Relaxed structures from a DFT study of these cases:
- an O vacancy near the interface of amorphous Al2O3 on amorphous SiO2
- an O vacancy with added 2 H near the interface of amorphous Al2O3 on amorphous SiO2

They can include metastable forms and reference structures, such as a clean host or a free molecule. Learned potentials proposed many of the starting structures, and made any amorphous part.

A periodic cell (Al52H2O147Si35, charge +4), relaxed in r2SCAN:
236
Lattice="11 0 0 0 11 0 0 0 24.3453" pbc="T T T"
Al 5.461 1.004 0.039
Al 2.534 2.801 0.062
Si 7.099 7.323 0.212
O 4.03 8.853 0.245
O 1.024 1.937 0.319
O 3.113 6.075 0.28
Si 8.945 5.135 0.408
O 4.115 2.066 0.455
Al 6.085 4.691 0.57
O 2.17 10.428 0.667
Al 0.534 0.304 0.891
Al 10.592 2.83 0.877
Al 9.887 7.76 1.052
O 7.749 4.301 1.212
O 6.097 6.435 1.195
O 8.109 8.249 1.152
O 9.742 1.385 1.336
Al 3.748 10.174 1.484
O 9.598 6.044 1.638
O 1.885 7.987 1.563
O 5.193 0.177 1.672
O 2.661 3.514 1.761
Al 2.48 6.34 1.855
Al 4.219 2.829 2.124
O 5.51 3.978 2.08
O 10.95 3.537 2.47
O 10.565 8.478 2.457
Al 8.616 1.171 2.625
O 0.556 10.843 2.648
Al 7.483 9.015 2.714
Al 1.295 9.2 2.749
O 7.569 10.761 2.744
O 1.313 5.516 2.946
Al 5.496 6.703 2.896
Al 7.19 4.016 2.987
Al 10.41 5.167 2.954
O 5.919 8.364 3.004
O 7.183 2.184 3.129
O 3.079 9.909 3.093
Al 5.994 0.797 3.16
Al 1.603 3.643 3.159
O 3.752 6.422 3.181
O 4.425 1.906 3.639
O 8.797 4.324 3.783
O 1.63 1.985 3.994
O 6.388 5.499 3.986
O 8.483 8.306 3.991
Al 0.331 0.823 4.066
O 9.583 1.237 4.131
Al 10.268 7.954 4.147
O 10.239 6.222 4.358
O 0.986 8.565 4.412
O 2.841 4.009 4.476
Al 3.884 10.293 4.58
O 5.591 10.782 4.585
Al 3.058 5.715 4.686
Al 3.139 2.288 4.996
Al 9.183 5.117 5.323
O 3.605 8.741 5.448
O 3.05 0.496 5.648
Al 7.899 8.121 5.632
O 0.271 10.796 5.605
Al 9.431 2.086 5.651
Al 6.192 5.832 5.751
Al 1.941 8.247 5.799
O 10.93 2.889 5.867
O 4.357 5.778 5.925
O 1.882 6.501 5.909
O 6.198 7.638 5.962
O 9.872 8.307 6.13
O 7.957 9.876 6.114
Al 6.536 10.919 6.065
O 8.125 6.317 6.152
O 8.547 3.533 6.342
Al 9.711 10.151 6.525
Al 1.68 0.01 6.632
Al 4.824 8.383 6.64
O 6.608 1.522 6.695
O 10.386 5.404 6.758
O 3.328 2.994 6.932
O 9.402 0.88 6.959
O 6.021 4.503 7.069
O 5.477 9.989 7.099
Al 7.073 3.097 7.199
Al 10.518 3.729 7.326
Al 9.768 6.956 7.327
O 1.877 9.336 7.311
Al 4.144 4.627 7.365
Al 1.365 5.787 7.477
O 1.117 4.11 7.945
O 1.27 1.101 7.954
H 6.314 0.898 8.143
Al 2.091 2.702 8.255
O 2.982 5.823 8.275
O 0.328 7.05 8.349
O 4.279 8.282 8.311
O 10.185 10.046 8.344
Al 10.49 0.904 8.43
O 8.66 7.71 8.565
O 10.034 2.626 8.669
Al 2.771 8.996 8.81
Al 5.26 9.866 8.828
O 6.166 0.469 9.048
O 7.13 3.019 9.028
O 4.302 4.083 9.194
O 8.85 5.007 9.158
Al 7.923 6.371 9.499
Al 9.428 9.015 9.551
O 3.67 10.392 9.585
Al 5.929 4.172 9.724
Al 8.997 3.387 9.841
O 6.256 5.889 9.906
Al 3.212 5.3 10.05
O 1.739 2.69 10.07
Al 0.643 7.025 10.082
O 6.072 8.894 10.134
O 2.014 8.206 10.222
Al 6.64 1.555 10.342
O 10.835 0.632 10.382
O 1.4 5.502 10.367
H 6.794 9.381 10.571
O 8.399 1.699 10.691
O 8.698 10.124 10.705
O 10.268 7.897 10.86
O 4.067 6.768 11
O 7.874 7.24 11.027
Al 1.318 1.367 11.113
O 5.931 3.034 11.139
Al 5.912 7.295 11.149
Si 9.391 0.485 11.227
O 10.132 3.885 11.171
Al 4.048 10.642 11.313
Al 1.109 4.009 11.381
O 5.711 0.398 11.55
Si 2.959 7.84 11.618
O 3.076 4.269 11.676
O 2.788 0.738 11.939
Si 9.11 7.451 12.062
O 3.697 9.152 12.069
O 7.812 4.261 12.315
O 0.735 2.255 12.495
Si 9.482 4.452 12.594
O 1.861 7.203 12.579
Si 6.472 3.436 12.669
O 9.522 6.066 12.716
O 9.676 0.739 12.777
O 6.105 7.872 12.773
O 0.666 4.834 12.886
Si 6.036 0.514 13.225
Si 3.634 4.172 13.218
O 8.67 8.502 13.164
O 5.269 4.32 13.27
O 6.702 1.988 13.38
Si 3.091 1.111 13.605
Si 10.486 1.957 13.563
O 9.65 3.323 13.73
Si 1.488 5.989 13.661
O 6.905 10.282 13.694
O 4.539 0.418 13.797
O 3.241 2.693 13.773
Si 7.118 8.641 13.769
O 2.926 5.334 14.09
O 2.033 0.312 14.459
O 0.56 6.657 14.749
O 10.851 1.467 15.017
O 7.049 8.081 15.245
Si 1 0.558 15.721
Si 10.912 6.565 16.244
O 9.738 5.449 16.334
O 0.411 10.192 16.253
O 10.241 7.989 16.594
O 1.774 1.355 16.836
Si 6.862 7.966 16.871
O 1.151 6.216 17.181
O 5.375 7.418 17.163
O 7.759 6.752 17.439
Si 10.699 9.302 17.417
O 7.131 9.495 17.398
O 8.137 1.24 17.624
O 1.758 3.72 17.72
Si 8.777 5.522 17.672
O 8.109 4.04 17.875
O 3.184 8.364 17.953
O 9.502 10.094 18.116
Si 1.872 2.199 18.208
Si 1.901 5.244 18.222
O 3.447 5.723 18.179
Si 8.002 10.668 18.165
Si 4.229 7.154 18.256
Si 7.972 2.579 18.6
O 0.686 8.889 18.601
O 3.315 1.908 18.866
O 9.729 6.021 18.882
Si 2.204 8.935 19.103
O 0.763 1.672 19.289
O 6.506 2.326 19.271
O 2.591 10.445 19.442
O 7.353 10.847 19.646
O 1.136 5.296 19.652
O 9.057 2.54 19.827
O 4.787 7.226 19.794
Si 3.346 0.747 20.002
Si 6.34 0.998 20.208
Si 10.676 5.782 20.179
O 4.862 0.385 20.28
O 2.384 7.95 20.369
Si 0.836 1.388 20.913
Si 3.76 7.437 21.043
O 9.812 4.772 21.08
Si 9.602 3.207 21.213
O 10.936 6.994 21.17
O 2.434 1.273 21.265
O 0.105 0.076 21.507
O 0.05 2.603 21.622
O 6.622 1.412 21.724
O 3.548 6.149 21.973
O 4.314 8.658 21.956
O 9.791 8.99 22.159
O 8.55 2.974 22.425
Si 10.93 7.87 22.496
Si 10.089 10.49 22.637
O 8.758 0.375 22.781
Si 7.759 1.629 22.823
O 1.421 8.406 22.855
O 2.602 3.959 23.177
Si 3.584 5.226 23.301
Si 5.028 9.145 23.278
O 5.243 10.705 23.317
O 5.116 4.712 23.546
O 6.363 8.255 23.525
O 7.974 6.126 23.87
O 10.449 7.191 23.898
O 10.684 10.293 24.142
O 6.983 1.797 24.245
O 10.053 4.141 24.248
Al 2.213 8.731 24.303

A periodic cell (Al52H2O147Si35, charge +4), relaxed in r2SCAN:
236
Lattice="11 0 0 0 11 0 0 0 24.3453" pbc="T T T"
Al 5.417 1.034 0.035
Al 2.092 8.813 0.011
Al 2.52 2.834 0.111
Si 7.071 7.45 0.216
O 3.033 6.126 0.307
O 3.922 8.903 0.261
O 1.003 1.976 0.355
Si 8.951 5.276 0.37
O 4.123 2.142 0.475
Al 6.069 4.823 0.542
O 2.077 10.473 0.808
Al 10.589 2.919 0.87
Al 0.436 0.392 1.036
Al 9.889 7.92 1.049
O 7.737 4.43 1.163
O 6.057 6.556 1.179
O 8.081 8.323 1.198
O 9.745 1.468 1.361
Al 3.696 10.207 1.531
O 9.623 6.148 1.622
O 1.744 8.042 1.607
O 5.144 0.199 1.668
O 2.678 3.568 1.801
Al 2.457 6.444 1.882
Al 4.257 2.914 2.123
O 5.503 4.109 2.063
O 0.015 3.64 2.458
O 10.451 8.651 2.508
Al 8.569 1.185 2.598
O 7.506 10.79 2.715
O 0.523 0.027 2.806
Al 7.46 9.05 2.788
Al 1.221 9.353 2.795
Al 7.187 4.068 2.914
Al 10.367 5.221 2.929
Al 5.483 6.774 2.884
O 7.142 2.238 2.989
Al 5.968 0.836 3.138
O 1.431 5.574 3.13
O 5.88 8.429 3.087
Al 1.659 3.682 3.215
O 3.752 6.532 3.167
O 3.083 9.897 3.155
O 4.486 1.971 3.629
O 8.784 4.369 3.718
O 1.709 2.048 4.044
O 6.387 5.607 3.966
O 8.4 8.381 4.128
O 9.387 1.149 4.158
Al 10.198 8.035 4.187
Al 0.209 1.087 4.257
O 10.188 6.296 4.287
O 0.94 8.587 4.402
O 2.95 4.062 4.554
Al 2.917 5.798 4.573
Al 3.957 10.177 4.627
O 5.623 10.814 4.615
Al 3.241 2.29 4.986
Al 9.189 5.158 5.26
O 10.802 2.536 5.622
O 3.587 8.693 5.55
O 0.225 10.785 5.608
O 3.138 0.447 5.676
Al 9.086 1.94 5.703
Al 6.259 5.917 5.715
Al 7.922 8.137 5.82
Al 1.843 8.309 5.809
O 1.905 6.57 5.918
Al 6.728 0.042 5.963
O 4.363 6.031 5.959
O 7.173 1.722 6.088
O 8.098 6.29 6.127
O 9.857 8.221 6.213
O 8.707 3.655 6.339
O 6.189 7.709 6.349
O 7.96 9.866 6.297
Al 1.66 0.024 6.557
O 10.539 5.337 6.572
Al 9.777 10.087 6.63
Al 4.475 7.724 6.711
O 5.986 4.452 6.784
O 3.531 2.883 6.893
Al 10.7 3.598 6.984
H 4.764 0.202 7.138
O 9.391 0.814 7.08
Al 7.165 3.204 7.051
Al 4.224 4.562 7.301
O 1.782 9.37 7.282
O 5.574 10.672 7.265
Al 1.425 5.751 7.43
Al 9.738 6.7 7.461
O 1.314 4.006 7.612
O 1.282 1.159 7.82
Al 2.23 2.632 8.187
O 3.12 5.819 8.197
O 4.137 8.676 8.305
Al 10.543 0.955 8.432
O 0.35 6.884 8.38
O 10.38 9.999 8.361
O 10.18 2.76 8.502
O 8.682 7.811 8.547
O 9.004 5.358 8.726
O 7.309 3.262 8.844
Al 5.436 9.766 8.797
Al 2.495 9.262 8.902
O 4.454 4.051 9.132
Al 9.034 3.698 9.381
Al 7.926 6.486 9.454
Al 9.658 8.927 9.53
O 5.208 0.244 9.731
Al 6.04 4.041 9.813
O 6.367 5.777 9.93
O 6.314 8.682 9.919
O 2.558 10.716 9.927
O 1.978 2.579 9.964
Al 3.365 5.237 10.005
Al 0.721 6.797 10.108
O 2.055 8.016 10.115
O 10.79 0.692 10.249
O 1.555 5.275 10.252
H 7.076 9.125 10.353
O 8.141 1.272 10.457
Al 6.431 1.167 10.709
O 8.872 9.883 10.737
Al 1.571 1.077 10.855
O 4.175 6.677 10.939
O 10.366 7.72 10.862
O 9.586 3.981 10.979
Si 9.359 0.393 11.078
O 7.941 7.118 11.082
O 6.049 2.881 11.201
Al 6.002 7.214 11.19
Al 4.054 10.767 11.159
Al 1.476 3.79 11.384
Si 3.056 7.797 11.471
O 3.29 4.147 11.682
O 3.883 9.12 11.661
O 5.706 0.209 12.007
O 2.991 0.802 12.126
Si 9.193 7.379 12.091
O 0.788 2.196 12.156
Si 9.23 4.428 12.49
O 1.994 7.209 12.51
O 9.674 0.758 12.602
O 7.599 4.391 12.626
O 0.892 4.788 12.706
O 9.603 5.983 12.739
Si 6.465 3.292 12.821
O 6.148 7.918 12.756
O 8.718 8.431 13.188
Si 10.576 1.951 13.293
Si 3.623 4.086 13.312
O 6.87 1.887 13.512
O 9.749 3.312 13.501
O 5.227 4.05 13.466
Si 6.087 0.441 13.598
Si 1.573 5.96 13.563
Si 3.178 1.108 13.777
Si 7.178 8.567 13.831
O 3.019 2.709 13.916
O 6.948 10.187 14.049
O 3.014 5.37 14.069
O 4.649 0.642 14.271
O 2.126 0.211 14.553
O 0.601 6.571 14.653
O 10.968 1.488 14.752
O 7.084 7.835 15.233
Si 0.949 0.552 15.641
O 0.236 10.223 16.124
Si 10.952 6.503 16.155
O 9.773 5.394 16.289
O 10.28 7.929 16.498
O 1.561 1.346 16.859
Si 6.89 7.855 16.858
O 1.178 6.176 17.122
O 5.408 7.329 17.201
Si 10.687 9.264 17.316
O 7.146 9.417 17.302
O 7.796 6.673 17.468
O 8.185 1.163 17.613
Si 8.831 5.451 17.638
O 1.685 3.699 17.782
O 8.174 3.961 17.84
O 3.247 8.36 17.964
O 9.487 9.964 18.108
Si 8.004 10.575 18.11
Si 1.787 2.163 18.224
Si 1.895 5.235 18.216
O 3.446 5.692 18.174
Si 4.243 7.112 18.278
O 0.745 8.908 18.456
Si 8.029 2.511 18.581
O 3.269 1.865 18.797
O 9.776 5.958 18.849
Si 2.219 8.941 19.064
O 6.568 2.266 19.268
O 0.743 1.632 19.369
O 2.582 10.438 19.476
O 7.316 10.736 19.573
O 1.173 5.37 19.666
O 9.102 2.51 19.821
O 4.749 7.184 19.835
Si 3.347 0.756 19.98
Si 6.372 0.921 20.172
Si 10.691 5.794 20.171
O 4.864 0.401 20.252
O 2.337 7.966 20.348
Si 0.873 1.393 20.995
Si 3.695 7.442 21.05
O 9.853 4.765 21.077
Si 9.607 3.204 21.207
O 10.859 7.038 21.157
O 2.488 1.323 21.265
O 0.241 0.084 21.713
O 6.726 1.236 21.696
O 0.035 2.591 21.676
O 3.428 6.172 21.991
O 4.269 8.65 21.968
O 9.775 9.059 22.213
O 8.497 3.01 22.38
Si 10.887 7.895 22.494
Si 7.776 1.637 22.823
Si 10.145 10.515 22.769
O 8.882 0.481 22.924
O 1.371 8.434 22.879
O 2.545 3.992 23.228
Si 3.507 5.275 23.328
Si 4.921 9.209 23.289
O 5.051 10.781 23.301
O 5.055 4.803 23.552
O 6.316 8.423 23.582
O 7.931 6.253 23.854
O 10.386 7.224 23.9
O 6.947 1.804 24.211
O 10.025 4.222 24.244
O 10.654 10.231 24.316

A periodic cell (Al52H2O147Si35, charge +4), relaxed in r2SCAN:
236
Lattice="11 0 0 0 11 0 0 0 24.3453" pbc="T T T"
Al 5.448 1.008 0.029
Al 2.511 2.797 0.05
Si 7.079 7.324 0.207
O 4.011 8.857 0.232
O 0.997 1.936 0.304
O 3.102 6.071 0.277
O 4.093 2.058 0.441
Si 8.922 5.136 0.401
Al 6.062 4.691 0.566
O 2.152 10.437 0.641
Al 0.513 0.301 0.874
Al 10.566 2.828 0.868
Al 9.869 7.758 1.04
O 8.091 8.249 1.147
O 7.726 4.301 1.205
O 6.074 6.436 1.187
O 9.717 1.381 1.325
Al 3.728 10.187 1.461
O 9.57 6.045 1.63
O 1.871 7.992 1.55
O 5.178 0.18 1.665
O 2.638 3.505 1.749
Al 2.459 6.343 1.847
Al 4.196 2.82 2.112
O 5.487 3.968 2.07
O 10.548 8.473 2.446
O 10.92 3.532 2.462
Al 8.597 1.175 2.622
O 0.534 10.838 2.629
Al 7.468 9.016 2.711
Al 1.276 9.197 2.74
O 7.551 10.763 2.746
Al 10.387 5.168 2.941
O 1.28 5.514 2.912
Al 5.475 6.707 2.889
Al 7.168 4.019 2.982
O 5.904 8.366 2.997
O 7.162 2.186 3.128
Al 1.577 3.647 3.142
O 3.055 9.927 3.068
Al 5.979 0.797 3.155
O 3.729 6.424 3.18
O 4.399 1.9 3.631
O 8.775 4.324 3.78
Al 0.313 0.818 4.046
O 1.605 1.986 3.975
O 6.364 5.497 3.968
O 8.47 8.318 3.993
O 9.569 1.244 4.124
Al 10.252 7.953 4.137
O 10.222 6.224 4.345
O 0.968 8.562 4.404
O 2.809 4.013 4.464
Al 3.854 10.321 4.553
O 5.571 10.792 4.594
Al 3.063 5.711 4.695
Al 3.107 2.295 4.986
Al 9.165 5.125 5.315
O 3.577 8.765 5.407
O 3.023 0.508 5.633
Al 7.882 8.107 5.631
O 0.245 10.795 5.589
Al 9.445 2.075 5.654
Al 6.19 5.824 5.74
Al 1.926 8.255 5.794
O 10.937 2.881 5.885
O 4.359 5.749 5.923
O 1.889 6.507 5.914
O 6.172 7.643 5.938
O 8.077 6.3 6.12
O 9.857 8.3 6.131
O 7.93 9.861 6.132
Al 6.512 10.906 6.075
O 8.554 3.517 6.348
Al 9.69 10.141 6.534
Al 1.653 0.022 6.614
Al 4.788 8.386 6.59
O 10.358 5.412 6.744
O 6.604 1.496 6.755
O 3.305 2.986 6.924
O 9.391 0.87 6.96
O 6.027 4.477 7.058
O 5.437 9.977 7.117
Al 7.088 3.088 7.219
Al 10.48 3.739 7.33
Al 9.806 6.969 7.344
O 1.854 9.36 7.299
Al 4.162 4.589 7.369
Al 1.392 5.772 7.479
O 1.079 4.112 7.947
O 1.257 1.093 7.952
H 6.436 0.918 8.121
Al 2.058 2.706 8.238
O 4.139 8.148 8.186
O 2.994 5.736 8.281
O 0.366 7.042 8.342
Al 10.481 0.891 8.438
O 10.159 10.036 8.354
O 8.679 7.689 8.569
O 10.03 2.61 8.671
Al 2.763 9.005 8.786
Al 5.345 9.968 8.847
O 6.296 0.462 9.046
O 7.17 3.012 9.049
O 4.337 4.039 9.205
O 8.896 5 9.155
H 5.245 8.006 9.238
Al 7.95 6.35 9.511
Al 9.397 9.013 9.577
O 3.737 10.36 9.579
Al 5.949 4.124 9.761
O 5.892 8.533 9.824
Al 9.017 3.381 9.853
O 6.307 5.821 9.963
O 1.751 2.697 10.058
Al 3.228 5.248 10.058
Al 0.666 7.021 10.082
O 2.041 8.203 10.216
O 10.869 0.634 10.385
Al 6.701 1.516 10.382
O 1.42 5.498 10.378
O 8.445 1.699 10.731
O 8.748 10.126 10.749
O 10.288 7.883 10.862
O 4.084 6.716 11.002
O 7.9 7.253 11.027
Al 1.341 1.377 11.106
O 5.952 2.981 11.162
O 10.146 3.883 11.182
Al 5.976 7.263 11.181
Si 9.44 0.478 11.254
Al 4.066 10.618 11.335
Al 1.115 4.008 11.391
O 5.746 0.341 11.542
Si 2.988 7.806 11.605
O 3.083 4.233 11.686
O 2.801 0.722 11.928
Si 9.135 7.452 12.068
O 3.733 9.115 12.056
O 7.824 4.238 12.333
O 0.771 2.269 12.494
Si 9.494 4.447 12.605
O 1.888 7.194 12.581
Si 6.488 3.407 12.686
O 9.521 6.058 12.723
O 9.737 0.734 12.802
O 6.128 7.89 12.777
O 0.674 4.838 12.892
Si 6.059 0.477 13.224
Si 3.647 4.148 13.226
O 8.703 8.493 13.182
O 5.282 4.298 13.273
O 6.71 1.956 13.393
Si 3.106 1.087 13.6
Si 10.529 1.967 13.574
O 9.674 3.32 13.741
Si 1.507 5.985 13.664
O 6.938 10.275 13.735
O 4.548 0.372 13.762
O 3.27 2.665 13.786
Si 7.152 8.636 13.78
O 2.939 5.312 14.095
O 2.05 0.288 14.455
O 0.582 6.657 14.752
O 10.906 1.5 15.033
O 7.067 8.056 15.248
Si 1.028 0.551 15.725
Si 10.919 6.559 16.239
O 0.405 10.196 16.245
O 9.74 5.445 16.321
O 10.246 7.983 16.586
O 1.823 1.323 16.844
Si 6.867 7.949 16.872
O 1.148 6.202 17.185
O 5.379 7.398 17.159
O 7.764 6.739 17.448
Si 10.699 9.299 17.407
O 7.128 9.48 17.398
O 8.134 1.226 17.613
O 1.753 3.701 17.714
Si 8.784 5.507 17.663
O 8.114 4.024 17.86
O 3.183 8.343 17.94
O 9.5 10.083 18.111
Si 1.883 2.183 18.209
Si 1.901 5.225 18.219
O 3.448 5.702 18.171
Si 4.229 7.135 18.249
Si 8 10.655 18.16
Si 7.973 2.566 18.588
O 0.689 8.888 18.588
O 3.321 1.914 18.889
O 9.74 5.996 18.873
Si 2.207 8.926 19.087
O 0.767 1.648 19.28
O 6.504 2.316 19.258
O 2.604 10.436 19.418
O 7.355 10.84 19.642
O 1.144 5.277 19.653
O 9.056 2.528 19.817
O 4.78 7.213 19.789
Si 3.349 0.732 20.003
Si 6.338 0.991 20.2
Si 10.681 5.763 20.174
O 4.865 0.369 20.277
O 2.378 7.946 20.357
Si 0.83 1.363 20.904
Si 3.752 7.433 21.035
O 9.816 4.755 21.076
Si 9.604 3.19 21.204
O 10.931 6.981 21.161
O 2.426 1.237 21.267
O 0.085 0.058 21.495
O 0.052 2.584 21.609
O 6.614 1.415 21.714
O 4.304 8.659 21.943
O 3.535 6.149 21.971
O 9.773 8.972 22.15
O 8.555 2.955 22.417
Si 10.918 7.857 22.486
Si 10.069 10.472 22.625
O 8.736 0.355 22.772
Si 7.75 1.619 22.816
O 1.406 8.4 22.843
O 2.582 3.959 23.169
Si 3.568 5.223 23.296
Si 5.012 9.147 23.267
O 5.227 10.707 23.308
O 5.099 4.705 23.537
O 6.347 8.259 23.52
O 7.953 6.128 23.862
O 10.438 7.181 23.89
O 10.662 10.28 24.132
O 6.973 1.794 24.235
O 10.03 4.141 24.242
Al 2.195 8.736 24.29

A periodic cell (Al52H2O147Si35, charge +3, net moment 1 μB), relaxed in r2SCAN:
236
Lattice="11 0 0 0 11 0 0 0 24.3453" pbc="T T T"
Al 5.424 0.994 0.039
Al 2.485 2.783 0.084
Si 7.071 7.301 0.229
O 0.974 1.919 0.31
O 3.088 6.023 0.328
O 3.999 8.835 0.256
O 4.073 2.053 0.443
Si 8.896 5.1 0.428
Al 6.021 4.665 0.556
O 2.163 10.441 0.656
Al 0.515 0.287 0.892
Al 10.55 2.806 0.9
Al 9.862 7.702 1.089
O 7.679 4.273 1.188
O 6.046 6.405 1.179
O 8.089 8.214 1.172
O 9.706 1.347 1.333
Al 3.719 10.151 1.502
O 1.841 7.979 1.554
O 5.152 0.171 1.671
O 9.569 5.997 1.657
O 2.59 3.428 1.808
Al 2.413 6.326 1.883
O 5.444 3.934 2.046
Al 4.169 2.781 2.133
O 10.903 3.491 2.495
O 10.54 8.408 2.502
Al 8.569 1.147 2.616
O 0.536 10.809 2.643
Al 7.464 8.974 2.737
Al 1.249 9.149 2.784
O 7.54 10.724 2.751
Al 5.424 6.671 2.886
Al 7.115 4.001 2.982
Al 10.31 5.103 3.023
O 1.248 5.487 2.955
O 5.895 8.319 2.976
O 7.131 2.155 3.096
O 3.031 9.866 3.099
Al 5.955 0.761 3.174
Al 1.543 3.631 3.214
O 3.676 6.424 3.209
O 4.386 1.877 3.654
O 8.716 4.353 3.714
O 6.252 5.439 3.944
O 8.473 8.262 4.003
Al 0.273 0.787 4.054
O 9.543 1.228 4.119
O 1.536 1.991 4.133
Al 10.247 7.852 4.199
O 0.964 8.497 4.437
O 2.807 3.996 4.502
O 10.242 6.119 4.484
O 5.536 10.659 4.521
Al 3.833 10.229 4.595
Al 3.024 5.704 4.741
Al 3.142 2.274 5.028
Al 9.108 4.967 5.393
O 3.537 8.702 5.482
O 3.041 0.471 5.643
Al 9.244 2.163 5.577
O 10.562 3.329 5.635
Al 7.839 8.022 5.623
O 0.243 10.76 5.573
Al 6.166 5.812 5.723
Al 1.878 8.255 5.868
O 4.315 5.771 5.96
O 7.961 6.238 5.955
O 1.84 6.503 6.021
O 6.115 7.637 5.956
Al 6.482 10.779 5.999
O 8.176 3.466 6.117
O 9.898 8.278 6.148
O 7.945 9.798 6.109
O 6.547 1.402 6.442
Al 9.673 10.169 6.498
Al 1.644 0.03 6.604
Al 4.742 8.325 6.692
O 9.425 0.948 6.879
O 3.417 2.972 6.955
Al 6.826 2.958 7.068
O 6 4.531 7.102
O 9.98 5.381 7.094
O 5.438 9.927 7.091
Al 10.629 3.805 7.286
Al 9.949 7.055 7.42
O 1.837 9.397 7.35
Al 4.217 4.622 7.452
Al 1.599 5.86 7.664
O 1.192 1.238 7.795
O 1.239 4.151 7.792
H 6.514 0.691 8.184
Al 2.167 2.709 8.255
O 10.127 10.07 8.297
Al 10.449 0.979 8.381
O 3.163 5.855 8.379
O 0.458 7.049 8.433
O 4.194 8.326 8.365
O 10.018 2.761 8.568
O 8.758 7.628 8.638
O 6.744 2.714 8.803
Al 5.316 9.807 8.834
Al 2.746 9.184 8.89
O 6.413 0.249 9.058
O 4.445 4.104 9.262
O 8.123 4.691 9.467
Al 7.845 6.387 9.543
Al 6.194 4.262 9.571
Al 9.469 9.042 9.574
O 3.81 10.487 9.588
O 6.128 6.096 9.825
Al 9.098 3.328 9.928
O 1.799 2.672 10.018
Al 3.391 5.295 10.15
O 10.697 0.812 10.224
Al 6.577 1.612 10.227
Al 0.756 7.033 10.216
O 6.129 8.87 10.154
O 2.076 8.248 10.26
O 1.514 5.471 10.361
O 8.36 1.768 10.615
H 6.827 9.405 10.575
O 8.7 10.134 10.703
O 10.315 7.925 10.871
Al 1.443 1.181 10.982
Si 9.355 0.543 11.137
O 6.167 3.193 11.1
O 10.206 3.99 11.136
O 4.084 6.807 11.137
O 7.925 7.162 11.103
Al 5.906 7.33 11.177
Al 4.075 10.742 11.325
Al 1.252 3.918 11.382
O 5.747 0.495 11.543
O 3.175 4.226 11.71
Si 2.988 7.923 11.664
O 3.026 0.964 12.027
Si 9.176 7.462 12.089
O 3.711 9.249 12.104
O 0.802 2.199 12.348
O 7.944 4.404 12.494
O 1.819 7.249 12.543
Si 9.616 4.508 12.624
O 9.674 0.779 12.68
Si 6.613 3.521 12.652
O 9.731 6.125 12.741
O 6.13 7.944 12.783
O 0.793 4.794 12.878
Si 6.151 0.613 13.204
O 8.714 8.507 13.188
O 6.868 2.059 13.333
Si 3.737 4.215 13.256
O 5.366 4.335 13.288
Si 10.584 1.926 13.446
Si 1.557 6.001 13.632
O 6.995 10.344 13.645
Si 3.256 1.227 13.673
O 9.821 3.32 13.694
Si 7.158 8.704 13.757
O 4.722 0.591 13.927
O 3.277 2.812 13.937
O 3.042 5.455 14.041
O 2.225 0.35 14.502
O 0.636 6.617 14.758
O 10.931 1.357 14.88
O 7.048 8.148 15.24
Si 1.088 0.539 15.662
Si 10.955 6.566 16.231
O 0.537 10.153 16.203
O 9.78 5.45 16.337
O 10.275 7.995 16.549
O 1.706 1.392 16.833
Si 6.881 7.99 16.859
O 1.166 6.248 17.216
O 5.407 7.427 17.201
O 7.796 6.776 17.401
Si 10.749 9.315 17.353
O 7.154 9.511 17.405
O 8.147 1.272 17.593
O 1.75 3.739 17.738
Si 8.802 5.54 17.658
O 8.117 4.065 17.866
O 3.203 8.364 17.966
O 9.548 10.146 18.008
Si 8.041 10.695 18.125
Si 1.85 2.211 18.203
Si 1.91 5.258 18.24
O 3.462 5.723 18.19
Si 4.246 7.155 18.277
Si 7.983 2.599 18.58
O 0.688 8.895 18.579
O 3.302 1.907 18.841
O 9.735 6.03 18.888
Si 2.2 8.935 19.097
O 0.758 1.683 19.299
O 6.518 2.338 19.256
O 2.584 10.445 19.439
O 7.403 10.869 19.615
O 1.145 5.308 19.671
O 9.068 2.549 19.806
O 4.77 7.21 19.828
Si 3.351 0.748 19.977
O 4.876 0.379 20.213
Si 6.356 0.994 20.172
Si 10.677 5.783 20.186
O 2.363 7.953 20.367
Si 0.843 1.386 20.918
O 9.814 4.762 21.077
Si 3.725 7.428 21.063
Si 9.597 3.198 21.206
O 10.921 6.985 21.191
O 2.448 1.275 21.25
O 0.119 0.068 21.507
O 0.039 2.588 21.63
O 6.613 1.378 21.698
O 3.478 6.149 22.001
O 4.291 8.644 21.973
O 9.783 8.989 22.151
O 8.52 2.964 22.394
Si 10.915 7.868 22.513
Si 10.089 10.487 22.63
O 8.762 0.38 22.77
Si 7.739 1.615 22.805
O 1.411 8.401 22.853
O 2.546 3.946 23.2
Si 3.534 5.209 23.32
Si 5.003 9.129 23.296
O 5.216 10.69 23.318
O 5.072 4.696 23.515
O 6.343 8.248 23.545
O 7.966 6.123 23.879
O 10.441 7.201 23.919
O 10.681 10.28 24.131
O 6.95 1.778 24.218
O 9.999 4.104 24.26
Al 2.178 8.746 24.31
